Relaxed point defects in Cd4ZnS5 (R3m)

Each is one defect in a periodic cell, named by the atoms that it adds and removes. Nearby atoms may have rearranged, and its site needn't be the most stable one. Unless it was free, the lattice is the bulk crystal's, which may come from another functional.

Ag in place of one Cd atom (AgCd27S35Zn7, charge +2, atomic moments summing to 0.7 μB), relaxed in r2SCAN:
70
Lattice="-8.156 -7.0633 0 2.039 -10.595 0 0 -2.3544 16.7909" pbc="T T T"
Cd -2.079 -3.483 0.001
S -3.91 -14.049 2.481
S -2.038 -10.552 2.514
S -6.153 -10.445 2.529
S -4.126 -6.979 2.521
S -0.194 -6.97 2.468
S -1.968 -3.361 2.533
Ag -6.135 -14.792 2.79
Cd -4.132 -11.698 3.41
Cd 0.016 -4.639 3.438
Cd -2.134 -8.224 3.474
Cd -3.953 -4.647 3.47
Cd -0.115 -11.694 3.61
Cd -6.021 -8.167 3.611
S -6.118 -17.057 3.808
S -6.118 -16.221 5.685
S -4.014 -11.802 5.961
S -1.999 -8.313 5.998
S -4.08 -4.863 5.99
S -0.027 -4.697 5.978
S -0.117 -11.999 6.093
S -6.038 -8.487 6.094
Zn -2.106 -13.169 6.738
Zn -0.164 -9.708 6.685
Zn -3.954 -9.506 6.707
Zn -5.949 -6.21 6.68
Zn -2.034 -5.973 6.694
Zn -0.047 -2.416 6.74
Zn -6.096 -12.306 6.798
S -4.108 -16.505 8.941
S -6.118 -12.977 8.948
S 0.037 -9.451 8.947
S -2.055 -12.993 9.022
S -4.053 -9.465 9.009
S -2.049 -5.907 8.98
S 0.019 -2.404 9.033
Cd -0.021 -7.097 9.847
Cd -6.108 -17.704 9.912
Cd -4.083 -14.167 9.892
Cd -2.003 -10.621 9.896
Cd -4.098 -7.089 9.861
Cd -2.041 -3.563 9.91
Cd -6.086 -10.629 9.962
S -6.116 -17.653 12.436
S -4.1 -14.121 12.408
S -2.071 -10.568 12.411
S 0.008 -7.101 12.37
S -4.055 -7.022 12.375
S -2.024 -3.511 12.432
S -6.128 -10.585 12.471
Cd -6.116 -15.299 13.338
Cd -2.042 -15.274 13.287
Cd -4.078 -11.78 13.327
Cd -0.041 -11.736 13.278
Cd -6.066 -8.196 13.274
Cd -2.047 -8.216 13.309
Cd -0.012 -4.773 13.273
S -2.026 -15.252 15.82
S -0.057 -11.678 15.849
S -6.049 -8.158 15.842
S -2.083 -8.164 15.841
S -0.006 -4.735 15.842
S -6.123 -15.246 15.876
S -4.061 -11.74 15.864
Cd 0.006 -2.307 16.098
Cd -4.062 -16.391 16.739
Cd -0.04 -9.308 16.727
Cd -6.083 -12.895 16.777
Cd -2.043 -12.942 16.765
Cd -4.055 -9.413 16.775

Ag in place of one Cd atom (AgCd27S35Zn7, charge -1), relaxed in r2SCAN:
70
Lattice="-8.156 -7.0633 0 2.039 -10.595 0 0 -2.3544 16.7909" pbc="T T T"
Cd -4.078 -14.107 0.048
Cd -6.125 -10.594 0.016
Cd -2.03 -10.579 0.018
Cd -4.089 -7.042 0.017
Cd -0.007 -7.048 0.042
Cd -2.042 -3.519 0.015
Cd -6.119 -17.649 0.054
S -6.119 -17.625 2.539
S -4.111 -14.128 2.535
S -6.114 -10.582 2.54
S -2.04 -10.575 2.542
S -4.083 -7.055 2.541
S 0.021 -7.058 2.53
S -2.046 -3.52 2.538
Cd -4.073 -11.803 3.428
Cd 0.033 -11.744 3.428
Cd -6.154 -8.214 3.434
Cd -2.002 -8.2 3.431
Cd -4.123 -4.678 3.429
Cd -0.002 -4.735 3.426
Ag -6.134 -15.3 3.563
S -4.075 -11.768 5.988
S 0 -11.762 5.989
S -6.114 -8.242 5.995
S -2.031 -8.237 5.989
S -4.082 -4.704 5.992
S 0.002 -4.705 5.988
S -6.112 -15.299 6.064
Zn -4.106 -16.469 6.637
Zn -6.11 -12.981 6.633
Zn -2.031 -12.943 6.626
Zn -4.066 -9.42 6.62
Zn 0.043 -9.396 6.634
Zn -2.036 -5.887 6.62
Zn 0.002 -2.351 6.622
S -4.064 -16.488 8.979
S -2.04 -12.953 8.963
S -6.114 -12.932 8.977
S -4.076 -9.417 8.959
S -0.011 -9.423 8.978
S -2.032 -5.884 8.958
S 0 -2.348 8.96
Cd -6.116 -17.652 9.868
Cd -4.083 -14.132 9.868
Cd -6.117 -10.583 9.877
Cd -2.046 -10.604 9.878
Cd -4.063 -7.069 9.875
Cd 0.01 -7.067 9.865
Cd -2.036 -3.532 9.866
S -6.118 -17.656 12.406
S -4.08 -14.121 12.408
S -6.116 -10.588 12.415
S -2.042 -10.597 12.415
S -4.076 -7.062 12.411
S -0.001 -7.059 12.404
S -2.039 -3.528 12.403
Cd -6.119 -15.304 13.341
Cd -2.039 -15.302 13.339
Cd 0.004 -11.773 13.348
Cd -2.035 -8.241 13.34
Cd -0.001 -4.708 13.341
Cd -4.081 -11.773 13.351
Cd -6.118 -8.235 13.352
S -6.121 -15.296 15.86
S -2.04 -15.286 15.862
S -4.082 -11.758 15.877
S 0.003 -11.756 15.867
S -6.126 -8.221 15.87
S -2.046 -8.227 15.862
S -0.003 -4.696 15.863

Ag in place of one Cd atom (AgCd27S35Zn7, charge +1), loosely relaxed in r2SCAN:
70
Lattice="-8.156 -7.0633 0 2.039 -10.595 0 0 -2.3544 16.7909" pbc="T T T"
Cd -4.078 -14.028 0.004
Cd -2.029 -10.591 0.014
Cd -4.049 -7.054 0.02
Cd -0.023 -6.946 0.013
Cd -2.094 -3.49 0.004
S -3.89 -13.991 2.49
S -6.132 -10.461 2.524
S -1.995 -10.526 2.536
S -4.14 -7.015 2.545
S -0.17 -6.934 2.503
S -2.002 -3.39 2.525
Ag -6.102 -14.71 3.047
Cd -4.083 -11.676 3.403
Cd 0.01 -4.627 3.413
Cd -2.091 -8.193 3.466
Cd -4.004 -4.664 3.456
Cd -0.074 -11.736 3.609
Cd -6.08 -8.198 3.614
S -6.137 -17.253 3.672
S -6.124 -16.204 5.513
S -4.016 -11.791 5.972
S -1.983 -8.324 6.004
S -4.098 -4.872 5.992
S -0.041 -4.694 5.972
S -0.129 -12.025 6.115
S -6.037 -8.505 6.116
Zn -0.072 -9.72 6.623
Zn -6.041 -6.212 6.619
Zn -2.117 -13.181 6.735
Zn -3.94 -9.496 6.71
Zn -2.049 -5.99 6.677
Zn -0.055 -2.42 6.726
Zn -6.108 -12.301 6.771
S -4.13 -16.495 8.905
S -6.129 -12.961 8.937
S 0.045 -9.445 8.912
S -2.07 -12.994 9.03
S -4.047 -9.456 9.022
S -2.057 -5.895 8.974
S 0.016 -2.401 9.035
Cd -4.119 -7.068 9.833
Cd -0.03 -7.097 9.822
Cd -6.115 -17.695 9.903
Cd -4.106 -14.167 9.88
Cd -1.986 -10.613 9.877
Cd -2.046 -3.553 9.911
Cd -6.086 -10.617 9.962
S -6.111 -17.656 12.43
S -4.108 -14.122 12.401
S -2.061 -10.569 12.4
S 0.005 -7.1 12.353
S -4.054 -7.016 12.358
S -2.024 -3.509 12.436
S -6.122 -10.584 12.476
Cd -6.125 -15.303 13.344
Cd -2.048 -15.271 13.296
Cd -4.068 -11.781 13.335
Cd -0.037 -11.732 13.3
Cd -6.056 -8.189 13.289
Cd -2.049 -8.218 13.316
Cd -0.01 -4.775 13.282
S -2.038 -15.249 15.818
S -2.071 -8.178 15.841
S -6.04 -8.148 15.85
S -0.006 -4.729 15.849
S -6.127 -15.245 15.869
S -4.045 -11.737 15.866
S -0.051 -11.667 15.859
Cd -8.144 -9.36 16.141
Cd -6.073 -12.895 16.785

Ag in place of one Cd atom (AgCd63S80Zn16, atomic moments summing to 0.7 μB), relaxed in r2SCAN:
160
Lattice="-8.156 -14.1267 0 8.156 -14.1267 0 0 -9.4178 16.7909" pbc="T T T"
Cd 0 -28.253 0.007
Cd -2.037 -24.72 0.007
Cd 2.039 -24.72 0.008
Cd 0.003 -21.185 0.006
Cd -2.04 -17.659 0.009
Cd 2.04 -17.66 0.007
Cd 6.116 -17.659 0.005
Cd -4.077 -14.125 0.004
Cd 0.001 -14.12 0.006
Cd 4.079 -14.126 0.006
Cd -2.039 -10.593 0.005
Cd 2.042 -10.594 0
Cd -4.075 -7.063 0.006
Cd 0 -7.063 0.004
Cd 4.077 -7.064 0.004
Cd 2.038 -3.533 0.004
S 0.002 -28.254 2.537
S -2.036 -24.724 2.539
S 2.038 -24.724 2.541
S -4.077 -21.192 2.538
S 0.001 -21.192 2.541
S 4.078 -21.192 2.541
S -6.116 -17.662 2.537
S -2.038 -17.659 2.543
S 2.041 -17.658 2.541
S 6.118 -17.658 2.539
S -4.074 -14.125 2.537
S 0.002 -14.124 2.539
S 4.079 -14.126 2.537
S -2.041 -10.595 2.541
S 2.042 -10.595 2.535
S -0.001 -7.064 2.542
Cd 0 -25.902 3.471
Cd -2.038 -22.37 3.464
Cd 2.039 -22.37 3.465
Cd -4.077 -18.837 3.462
Cd 0.002 -18.836 3.463
Cd 4.079 -18.836 3.461
Cd -6.114 -15.304 3.453
Cd -2.037 -15.303 3.462
Cd 2.041 -15.302 3.462
Cd 6.118 -15.302 3.461
Cd -4.081 -11.773 3.467
Cd 0.002 -11.769 3.46
Cd 4.081 -11.772 3.464
Cd -2.041 -8.24 3.467
Cd 2.04 -8.241 3.461
Cd 0 -4.707 3.462
S -0.001 -25.904 6.005
S -2.039 -22.372 6.007
S 2.037 -22.37 6.009
S -4.072 -18.839 6.005
S 0.002 -18.836 6.006
S 4.077 -18.837 6.004
S -6.103 -15.309 5.988
S -2.032 -15.305 6.005
S 2.042 -15.303 6.005
S 6.115 -15.31 5.994
S -4.077 -11.775 6.01
S 0 -11.771 6.003
S 4.079 -11.773 6.004
S -2.043 -8.24 6.017
S 2.038 -8.239 6.009
S 0.001 -4.711 6.011
Zn 0.01 -30.597 6.629
Zn -2.039 -27.085 6.681
Zn 2.038 -27.09 6.668
Zn 0 -23.555 6.662
Zn 4.073 -23.551 6.664
Zn -4.076 -23.55 6.66
Zn -6.11 -20.011 6.658
Zn -2.033 -20.018 6.657
Zn 2.04 -20.016 6.657
Zn 6.115 -20.01 6.661
Zn -4.068 -16.484 6.655
Zn 0.007 -16.482 6.657
Zn 4.082 -16.481 6.655
Zn -2.035 -12.952 6.658
Zn 2.042 -12.948 6.658
Zn 0.001 -9.42 6.658
S 0.02 -30.554 8.944
S -2.02 -27.135 8.985
S 2.037 -27.143 8.977
S -4.069 -23.553 8.986
S -0.003 -23.564 8.986
S 4.058 -23.56 8.991
S -6.118 -19.996 8.985
S -2.034 -20.02 8.98
S 2.039 -20.02 8.98
S 6.123 -19.987 8.988
S -4.057 -16.488 8.977
S 0.007 -16.486 8.979
S 4.077 -16.483 8.979
S 2.03 -12.95 8.98
S -2.027 -12.949 8.98
S -0.004 -9.413 8.983
Ag 0.019 -28.285 9.908
Cd -2.037 -24.785 9.885
Cd 2.019 -24.787 9.885
Cd -4.074 -21.194 9.889
Cd 0.002 -21.207 9.888
Cd 4.081 -21.192 9.887
Cd -2.028 -17.664 9.892
Cd 2.044 -17.662 9.889
Cd -6.114 -17.628 9.886
Cd 6.142 -17.61 9.883
Cd -4.067 -14.127 9.886
Cd 0.004 -14.132 9.893
Cd 4.084 -14.117 9.884
Cd -2.042 -10.597 9.892
Cd 2.038 -10.599 9.889
Cd 0.001 -7.061 9.894
S 0.003 -28.238 12.41
S -2.04 -24.723 12.422
S 2.035 -24.727 12.419
S -4.079 -21.188 12.421
S 0.002 -21.192 12.42
S 4.081 -21.188 12.419
S -2.034 -17.661 12.422
S 2.041 -17.661 12.419
S -6.113 -17.649 12.419
S 6.123 -17.645 12.416
S -4.066 -14.129 12.421
S 0.002 -14.128 12.423
S 4.072 -14.13 12.422
S -2.04 -10.593 12.423
S 2.035 -10.593 12.422
S 0 -7.057 12.424
Cd 0.004 -32.951 13.342
Cd -2.019 -29.4 13.339
Cd 2.023 -29.403 13.337
Cd -4.081 -25.903 13.341
Cd 4.076 -25.903 13.34
Cd -6.118 -22.366 13.344
Cd -2.039 -22.37 13.339
Cd 2.04 -22.373 13.336
Cd 6.119 -22.366 13.345
Cd -4.079 -18.829 13.34
Cd 0.003 -18.836 13.34
Cd 4.087 -18.827 13.335
Cd -2.037 -15.303 13.341
Cd 2.041 -15.304 13.34
Cd -0.002 -11.774 13.343
Cd -0.005 -25.913 13.355
S 0.001 -32.961 15.875
S -2.042 -29.433 15.879
S 2.047 -29.433 15.878
S -4.079 -25.899 15.876
S 0 -25.892 15.89
S 4.079 -25.899 15.874
S -6.117 -22.366 15.876
S -2.039 -22.366 15.872
S 2.042 -22.367 15.869
S 6.118 -22.367 15.876
S -4.078 -18.836 15.874
S 0.001 -18.837 15.873
S 4.082 -18.837 15.869
S -2.037 -15.304 15.874
S 2.038 -15.306 15.873
S -0.001 -11.773 15.875

Ge in place of one S atom (Cd28GeS34Zn7, charge -2), relaxed in r2SCAN:
70
Lattice="-8.156 -7.0633 0 2.039 -10.595 0 0 -2.3544 16.7909" pbc="T T T"
Cd -6.13 -10.602 0.049
Cd -2.027 -10.569 0.043
Cd -4.096 -7.049 0.04
Cd -2.044 -3.519 0.037
S -0.025 -7.036 2.449
S -6.12 -17.665 2.454
S -4.063 -14.094 2.458
S -2.042 -3.517 2.548
S -6.115 -10.586 2.562
S -2.038 -10.569 2.556
S -4.091 -7.054 2.554
Cd -6.126 -15.288 3.548
Cd -4.076 -11.794 3.503
Cd 0.031 -11.735 3.489
Cd -6.158 -8.207 3.501
Cd -2.008 -8.202 3.501
Cd -4.116 -4.681 3.485
Cd 0 -4.737 3.495
Ge -6.119 -15.289 6.042
S -0.049 -11.82 6.014
S -4.011 -11.711 6.028
S -6.103 -8.304 6.022
S -2.092 -8.198 6.022
S -4.023 -4.734 6.01
S -0.007 -4.632 6.018
Zn -4.137 -16.465 6.614
Zn -6.074 -12.99 6.602
Zn -2.031 -12.999 6.629
Zn -4.06 -9.401 6.634
Zn 0.061 -9.395 6.61
Zn -2.001 -5.855 6.626
Zn -0.023 -2.331 6.627
S -4.01 -16.527 9.026
S -2.058 -12.981 8.98
S -6.106 -12.865 9.024
S -0.078 -9.47 9.025
S -4.074 -9.418 8.994
S -2.002 -5.886 8.977
S -0.004 -2.325 8.98
Cd -6.121 -17.611 9.831
Cd -4.119 -14.162 9.828
Cd 0.054 -7.095 9.798
Cd -2.031 -3.531 9.839
Cd -2.082 -10.645 9.915
Cd -6.125 -10.547 9.913
Cd -4.017 -7.076 9.9
S -6.119 -17.657 12.402
S -4.081 -14.125 12.401
S -4.063 -7.059 12.445
S -0.004 -7.081 12.374
S -2.029 -3.53 12.391
S -6.123 -10.579 12.461
S -2.07 -10.618 12.461
Cd -6.121 -15.303 13.312
Cd -2.034 -15.286 13.314
Cd 0.005 -11.777 13.319
Cd -2.025 -8.251 13.329
Cd -6.119 -8.219 13.342
Cd -0.007 -4.742 13.308
Cd -4.106 -11.797 13.374
S -6.119 -15.286 15.84
S -2.009 -15.259 15.843
S -0.002 -11.761 15.845
S -0.001 -4.738 15.837
S -4.09 -11.767 15.905
S -6.122 -8.22 15.865
S -2.077 -8.217 15.854
Cd -4.054 -16.443 16.765
Cd -0.022 -9.392 16.756
Cd -0.003 -2.378 16.76

Ge in place of one S atom (Cd28GeS34Zn7), relaxed in r2SCAN:
70
Lattice="-8.156 -7.0633 0 2.039 -10.595 0 0 -2.3544 16.7909" pbc="T T T"
Cd -6.149 -10.537 0
Cd -4.043 -7.012 0.013
Cd 0.025 -7.019 0.014
Cd -6.11 -17.553 0.229
S -4.067 -14 2.513
S -6.134 -10.452 2.527
S -1.981 -10.451 2.489
S -4.07 -6.966 2.542
S -0.003 -6.945 2.531
S -2.096 -3.342 2.497
S -6.103 -17.275 2.758
Cd -4.025 -11.618 3.345
Cd -0.074 -4.564 3.347
Cd 0.062 -11.592 3.478
Cd -6.159 -8.083 3.464
Cd -2.024 -8.128 3.485
Cd -4.087 -4.606 3.457
Cd -6.1 -14.759 3.866
S -4.002 -11.713 5.895
S -0.045 -4.618 5.9
S -0.053 -11.81 6.013
S -6.107 -8.293 6.01
S -2.095 -8.247 6.024
S -4.023 -4.756 5.998
Zn -6.105 -12.772 6.108
Ge -6.135 -15.419 6.452
Zn -2.029 -13.018 6.615
Zn -4.092 -9.43 6.599
Zn -2.014 -5.904 6.62
Zn -0.017 -2.328 6.601
Zn -3.989 -16.554 6.715
Zn -0.111 -9.49 6.743
S -6.116 -13.746 8.266
S -2.092 -13.087 8.948
S -0.058 -2.46 8.947
S -4.041 -9.586 8.96
S -1.973 -5.965 8.957
S -3.952 -16.766 9.073
S -0.135 -9.648 9.103
Cd -4.102 -14.356 9.747
Cd 0.027 -7.237 9.778
Cd -6.138 -17.735 9.882
Cd -3.906 -7.238 9.947
Cd -2.092 -3.637 9.894
Cd -2.117 -10.833 10.038
Cd -6.142 -10.273 10.015
S -4.124 -14.138 12.289
S 0.038 -7.053 12.328
S -6.091 -17.708 12.431
S -2.063 -3.558 12.418
S -6.132 -10.647 12.46
S -2.037 -10.64 12.535
S -4.05 -7.127 12.47
Cd -6.118 -15.333 13.307
Cd -2.102 -15.323 13.278
Cd -4.079 -11.851 13.367
Cd 0.042 -11.816 13.389
Cd -6.106 -8.274 13.419
Cd -1.961 -8.245 13.354
Cd -0.051 -4.746 13.382
S -6.121 -15.236 15.836
S -2.072 -15.246 15.81
S -4.092 -11.727 15.881
S 0.043 -11.735 15.91
S -6.124 -8.212 15.935
S -2.008 -8.173 15.88
S -0.012 -4.576 15.913
Cd -4.091 -16.426 16.787
Cd -2.029 -12.902 16.759
Cd -2.062 -5.8 16.762

Ge in place of one S atom (Cd28GeS34Zn7, charge +2), relaxed in r2SCAN:
70
Lattice="-8.156 -7.0633 0 2.039 -10.595 0 0 -2.3544 16.7909" pbc="T T T"
Cd -2.084 -3.497 0.001
S -3.942 -13.989 2.467
S -6.141 -10.489 2.512
S -2.037 -10.532 2.526
S -4.097 -7.003 2.516
S -0.131 -6.921 2.479
S -2.034 -3.434 2.525
Cd -6.113 -15.022 2.712
Cd -4.112 -11.644 3.455
Cd -2.086 -8.211 3.475
Cd -4.02 -4.685 3.475
Cd 0.001 -4.576 3.459
S -6.132 -17.381 3.554
Cd -0.158 -11.776 3.59
Cd -5.987 -8.225 3.59
Ge -6.135 -16.391 5.662
S -4.011 -11.789 5.994
S -2.119 -8.255 6.001
S -4.012 -4.798 5.999
S -0.019 -4.701 5.993
S -0.078 -11.941 6.107
S -6.069 -8.456 6.106
Zn -0.229 -9.508 6.614
Zn -5.92 -6.064 6.617
Zn -2.034 -5.944 6.72
Zn -0.052 -2.424 6.746
Zn -2.046 -13.114 6.772
Zn -6.093 -12.253 6.848
Zn -4.02 -9.488 6.759
S -4.076 -16.507 8.925
S 0.006 -9.447 8.921
S -6.115 -12.962 8.979
S -2.037 -5.887 9.005
S 0.023 -2.389 9.04
S -2.049 -12.984 9.05
S -4.057 -9.458 9.054
Cd -0.019 -7.111 9.844
Cd -6.109 -17.668 9.875
Cd -4.078 -14.183 9.889
Cd -1.999 -10.615 9.919
Cd -4.085 -7.074 9.877
Cd -2.028 -3.541 9.935
Cd -6.097 -10.611 9.994
S -6.112 -17.656 12.41
S -4.098 -14.124 12.409
S -2.059 -10.577 12.434
S 0.009 -7.107 12.369
S -4.057 -7.02 12.395
S -6.125 -10.581 12.501
S -2.011 -3.502 12.456
Cd -6.114 -15.311 13.321
Cd -2.035 -15.265 13.282
Cd -4.074 -11.787 13.326
Cd -0.02 -11.727 13.303
Cd -6.075 -8.188 13.288
Cd -2.045 -8.22 13.304
Cd -0.006 -4.785 13.274
S -2.002 -15.228 15.818
S -2.102 -8.173 15.838
S -0.004 -4.765 15.846
S -6.124 -15.258 15.866
S -4.058 -11.745 15.864
S -0.032 -11.677 15.882
S -6.074 -8.157 15.867
Cd 0.005 -2.35 16.135
Cd -4.036 -16.365 16.692
Cd -0.056 -9.288 16.705
Cd -6.072 -12.909 16.768
Cd -2.039 -12.925 16.785
Cd -4.074 -9.419 16.773

Ge in place of one S atom (Cd28GeS34Zn7, charge +4), loosely relaxed in r2SCAN:
70
Lattice="-8.156 -7.0633 0 2.039 -10.595 0 0 -2.3544 16.7909" pbc="T T T"
S -6.122 -17.724 2.531
S -4.011 -14.102 2.51
S -6.108 -10.575 2.483
S -2.051 -10.605 2.49
S -4.056 -7.078 2.503
S -0.049 -7.021 2.519
S -2.039 -3.533 2.512
Cd -6.112 -15.304 2.778
Cd -0.048 -11.787 3.344
Cd -4.1 -11.746 3.343
Cd -4.043 -4.751 3.342
Cd 0.025 -4.658 3.335
Cd -2.041 -8.284 3.351
Cd -6.071 -8.239 3.353
S -0.089 -11.849 5.936
S -4.019 -11.734 5.94
S -6.107 -8.32 5.947
S -2.113 -8.221 5.946
S -3.955 -4.753 5.933
S -0.015 -4.593 5.929
Zn -4.08 -9.429 6.548
Zn -2.048 -13.05 6.623
Zn -1.937 -5.864 6.626
Zn -0.069 -2.293 6.633
Zn -6.107 -12.156 6.724
Zn -0.685 -9.809 6.727
Zn -5.425 -6.293 6.725
Ge -6.136 -15.282 7.577
S -4.309 -16.344 8.803
S -6.118 -13.172 8.834
S 0.203 -9.283 8.828
S -1.968 -12.887 8.924
S -4.082 -9.435 8.9
S -2.132 -5.859 8.929
S 0.014 -2.436 8.932
Cd -6.132 -17.858 10.02
Cd -3.888 -14.035 10.017
Cd -2.152 -10.636 10.006
Cd -6.099 -10.469 10.012
Cd -3.96 -7.181 10.011
Cd -0.171 -6.93 10.027
Cd -2.04 -3.532 9.96
S -4.089 -14.113 12.447
S -6.107 -10.647 12.446
S -1.99 -10.547 12.439
S -4.157 -7.047 12.436
S -2.036 -3.519 12.43
S -6.109 -17.653 12.451
S -0.01 -7.078 12.454
Cd -6.116 -15.303 13.386
Cd -2.032 -15.277 13.366
Cd -4.019 -11.757 13.38
Cd 0.02 -11.78 13.404
Cd -6.151 -8.296 13.411
Cd -2.091 -8.191 13.382
Cd -0.027 -4.721 13.379
S -6.114 -15.323 15.885
S -2.01 -15.283 15.858
S -4.068 -11.769 15.867
S 0.022 -11.754 15.903
S -6.136 -8.241 15.905
S -2.079 -8.224 15.869
S 0.006 -4.745 15.869
Cd -4.032 -16.459 16.722
Cd -6.095 -12.963 16.732
Cd -2.027 -12.936 16.741
Cd -0.043 -9.382 16.73
Cd -0.004 -2.414 16.745
Cd -4.094 -9.429 16.757
Cd -2.04 -5.884 16.772

Ge in place of one S atom (Cd28GeS34Zn7, charge +1, atomic moments summing to 0.5 μB), relaxed in r2SCAN:
70
Lattice="-8.156 -7.0633 0 2.039 -10.595 0 0 -2.3544 16.7909" pbc="T T T"
Cd -6.073 -10.554 0.008
Cd -2.043 -10.581 0.013
Cd -4.056 -7.062 0.013
Cd -2.085 -3.499 0.009
S -3.94 -13.979 2.453
S -6.127 -10.507 2.534
S -2.005 -10.515 2.534
S -4.102 -7.02 2.534
S -0.134 -6.903 2.462
S -2.059 -3.424 2.526
Cd -6.114 -14.809 3.212
S -6.126 -17.382 3.447
Cd -0.025 -4.574 3.448
Cd -4.064 -11.648 3.45
Cd -2.063 -8.191 3.495
Cd -4.048 -4.686 3.481
Cd -0.083 -11.746 3.59
Cd -6.051 -8.211 3.587
Ge -6.118 -16.188 5.567
S -4.006 -11.806 5.994
S -2.09 -8.285 6.015
S -4.013 -4.832 6.001
S -0.029 -4.696 5.985
S -0.119 -11.975 6.107
S -6.051 -8.47 6.104
Zn -3.95 -16.668 6.574
Zn -0.138 -9.561 6.579
Zn -4.019 -9.49 6.731
Zn -2.033 -5.97 6.697
Zn -0.049 -2.384 6.709
Zn -2.051 -13.153 6.751
Zn -6.101 -12.312 6.791
S -4.078 -16.519 8.913
S 0.001 -9.458 8.918
S -6.124 -12.977 8.954
S -2.062 -13.003 9.047
S -4.056 -9.474 9.044
S -2.039 -5.902 8.996
S 0.014 -2.395 9.023
Cd -0.022 -7.125 9.836
Cd -6.113 -17.671 9.85
Cd -4.094 -14.2 9.872
Cd -1.997 -10.631 9.899
Cd -4.095 -7.089 9.857
Cd -2.033 -3.553 9.91
Cd -6.105 -10.625 9.958
S -6.112 -17.655 12.399
S -4.099 -14.121 12.399
S -2.057 -10.581 12.425
S 0.004 -7.091 12.371
S -4.061 -7.026 12.385
S -2.016 -3.511 12.44
S -6.126 -10.591 12.477
Cd -6.119 -15.309 13.311
Cd -2.041 -15.271 13.284
Cd -4.073 -11.785 13.332
Cd -0.015 -11.737 13.296
Cd -6.081 -8.199 13.281
Cd -2.047 -8.223 13.305
Cd -0.008 -4.768 13.3
S -6.121 -15.246 15.848
S -2.017 -15.241 15.817
S -2.083 -8.18 15.837
S -4.059 -11.743 15.867
S -0.042 -11.687 15.865
S -6.056 -8.168 15.852
S -0.002 -4.74 15.869
Cd -8.147 -9.383 16.242
Cd -4.062 -16.386 16.714
Cd -0.027 -9.307 16.723

Ge in place of one S atom (Cd28GeS34Zn7, charge +3, atomic moments summing to 0.5 μB), relaxed in r2SCAN:
70
Lattice="-8.156 -7.0633 0 2.039 -10.595 0 0 -2.3544 16.7909" pbc="T T T"
S -4.076 -14.094 2.476
S -6.23 -10.508 2.5
S -2.207 -10.485 2.472
S -4.155 -7.047 2.523
S -0.169 -6.948 2.479
S -2.112 -3.52 2.475
Cd -6.228 -14.768 3.411
Cd -0.518 -11.925 3.426
Cd -4.216 -11.73 3.373
Cd -4.128 -4.727 3.436
Cd -2.115 -8.184 3.502
Cd -0.076 -4.606 3.452
Cd -6.007 -8.289 3.604
Ge 1.893 -10.46 4.263
S -5.926 -15.75 5.783
S 0.504 -11.627 5.758
S -4.06 -11.797 5.946
S -1.912 -8.259 6.016
S -4.046 -4.838 5.97
S -0.009 -4.666 5.986
S -5.856 -8.418 6.138
Zn 0.059 -9.391 6.714
Zn -1.972 -5.93 6.742
Zn -2.575 -13.371 6.831
Zn -6.126 -12.354 6.835
Zn -3.823 -9.476 6.786
Zn -5.884 -6.133 6.755
Zn 0.232 -2.403 6.754
S -1.975 -12.958 8.945
S -4.036 -16.482 9.009
S -6.075 -12.99 8.979
S 0.082 -9.467 8.973
S -2.013 -5.922 9.009
S 0.047 -2.382 9.019
S -4.023 -9.48 9.054
Cd -6.046 -17.691 9.944
Cd -4.002 -14.13 9.94
Cd -1.964 -10.605 9.919
Cd -4.054 -7.104 9.92
Cd 0.02 -7.116 9.884
Cd -1.992 -3.577 9.901
Cd -6.083 -10.636 9.979
S -4.083 -14.124 12.43
S -2.051 -10.601 12.417
S 0.003 -7.112 12.389
S -4.043 -7.042 12.421
S -2.03 -3.513 12.415
S -6.105 -17.672 12.454
S -6.138 -10.591 12.476
Cd -6.114 -15.312 13.316
Cd -2.028 -15.286 13.298
Cd -4.084 -11.774 13.314
Cd -0.023 -11.753 13.303
Cd -2.036 -8.256 13.32
Cd -6.062 -8.212 13.301
Cd -0.023 -4.777 13.264
S -2.081 -15.284 15.836
S -4.11 -11.753 15.845
S -0.052 -4.77 15.834
S -6.153 -15.258 15.854
S -0.073 -11.715 15.874
S -6.084 -8.199 15.868
S -2.094 -8.235 15.851
Cd -0.021 -2.355 16.131
Cd -4.128 -16.431 16.702
Cd -2.094 -12.955 16.702
Cd -6.123 -12.913 16.737
Cd -0.03 -9.343 16.711
Cd -2.124 -5.894 16.709
Cd -4.085 -9.442 16.771
